Relaxed point defects in HgMgO2 (R-3m)

Each is one defect in a periodic cell, named by the atoms that it adds and removes. Nearby atoms may have rearranged, and its site needn't be the most stable one. Unless it was free, the lattice is the bulk crystal's, which may come from another functional.

One interstitial H atom (HHg16Mg16O32, charge +1), loosely relaxed in r2SCAN+rVV10:
65
Lattice="6.3554 -3.6693 -6.0076 0 7.3386 -6.0076 6.3554 3.6693 6.0076" pbc="T T T"
H 6.634 2.345 -10.183
O 6.368 3.319 -10.146
O 6.373 1.879 -7.996
O 4.808 4.589 -8.039
O 7.925 4.626 -8.011
Hg 4.769 -0.903 -6.006
Hg 7.933 -0.895 -6.02
Hg 3.167 1.847 -6.001
Hg 9.544 1.839 -5.989
Hg 6.354 1.854 -6.004
Hg 1.602 4.604 -6.034
Hg 4.778 4.602 -6.037
Hg 7.933 4.612 -6.011
Hg 11.095 4.59 -6.005
O 4.798 -0.932 -4.017
O 7.915 -0.938 -4.029
O 6.345 1.846 -4.022
O 9.513 1.848 -4.012
O 3.176 1.876 -4.018
O 4.74 4.615 -4.048
O 7.937 4.603 -4.029
O 11.108 4.596 -4.011
O 1.483 4.716 -4.037
O 9.547 7.349 -4.028
O 3.184 7.364 -4.007
O 6.363 7.364 -4.016
Mg 3.185 -1.817 -3.023
Mg 4.759 0.95 -3.002
Mg 7.935 0.945 -3.004
Mg 1.604 0.956 -3.044
Mg 11.101 0.953 -3.045
Mg 3.18 3.696 -3
Mg 6.344 3.688 -3.013
Mg 9.511 3.678 -3.002
Mg 12.688 3.673 -2.989
Mg 4.795 6.446 -3.013
Mg 7.937 6.433 -3.016
Mg 6.36 -1.719 -2.918
Mg 11.037 6.402 -2.942
Mg 1.732 6.465 -2.85
O 3.175 0.015 -1.987
O 9.527 0.021 -2
O 6.349 0.063 -1.975
O 1.585 2.794 -2.005
O 4.758 2.78 -2.005
O 7.929 2.774 -2.001
O 11.11 2.772 -1.987
O 3.237 5.506 -1.969
O 6.357 5.521 -2.012
O 9.499 5.505 -1.979
O 4.771 8.29 -1.988
O 7.964 8.273 -2.012
Hg 3.179 0.021 0.008
Hg 6.355 0.046 0.011
Hg 9.528 0.014 -0.009
Hg 4.763 2.779 -0.02
Hg 7.944 2.777 -0.016
Hg 6.352 5.532 -0.026
O 4.762 2.774 1.968
O 7.964 2.776 1.972
O 6.355 5.546 1.962
Mg 3.189 1.87 2.99
Mg 6.361 1.855 2.963
O 6.353 3.734 3.916
Hg 6.344 3.675 5.866

One interstitial H atom (HHg16Mg16O32, atomic moments summing to 0.8 μB), loosely relaxed in r2SCAN+rVV10:
65
Lattice="6.3554 -3.6693 -6.0076 0 7.3386 -6.0076 6.3554 3.6693 6.0076" pbc="T T T"
H 6.52 2.403 -10.206
O 6.363 3.353 -9.993
Mg 6.345 0.002 -8.997
Mg 8.052 2.779 -8.877
O 6.367 1.837 -7.956
O 4.793 4.597 -8.02
O 7.934 4.619 -8.002
Hg 6.34 -3.37 -6.151
Hg 4.759 -0.889 -6.006
Hg 7.947 -0.889 -6.014
Hg 6.354 1.826 -5.974
Hg 1.578 4.644 -6.03
Hg 4.77 4.603 -6.026
Hg 7.942 4.61 -6.009
Hg 11.13 4.639 -6.013
O 4.783 -0.911 -4.001
O 7.932 -0.915 -4.009
O 6.351 1.841 -3.995
O 9.528 1.846 -4.015
O 3.175 1.861 -4.019
O 4.75 4.606 -4.04
O 7.944 4.598 -4.027
O 11.124 4.614 -4.016
O 1.529 4.675 -4.028
O 9.54 7.343 -4.012
O 3.18 7.354 -4.001
O 6.36 7.351 -4.018
Mg 3.183 -1.817 -3.018
Mg 6.361 -1.761 -2.952
Mg 4.758 0.935 -2.997
Mg 7.947 0.932 -2.999
Mg 3.174 3.689 -3.012
Mg 6.349 3.682 -3.014
Mg 9.526 3.677 -3.009
Mg 4.784 6.441 -3.014
Mg 7.939 6.434 -3.014
Mg 11.045 6.409 -2.923
O 3.172 0.013 -1.987
O 6.354 0.038 -1.975
O 9.537 0.016 -1.995
O 1.599 2.788 -2.012
O 4.762 2.775 -2.02
O 7.936 2.771 -2.017
O 11.104 2.779 -2.002
O 3.226 5.506 -1.976
O 6.355 5.515 -2.023
O 9.498 5.503 -1.981
O 4.766 8.274 -1.996
O 7.96 8.264 -2.008
Hg 3.138 0.015 0.01
Hg 6.356 0.032 0.008
Hg 9.571 0.012 0
Hg 4.753 2.762 -0.038
Hg 7.958 2.762 -0.034
Hg 3.194 5.509 0.013
Hg 6.356 5.544 -0.039
Hg 9.518 5.514 0.006
O 4.743 2.75 1.944
O 7.982 2.751 1.946
O 6.357 5.563 1.943
Mg 6.361 1.845 2.964
Mg 3.187 1.862 2.991
Mg 4.77 4.601 2.963
Mg 7.944 4.602 2.962
O 6.359 3.666 3.81
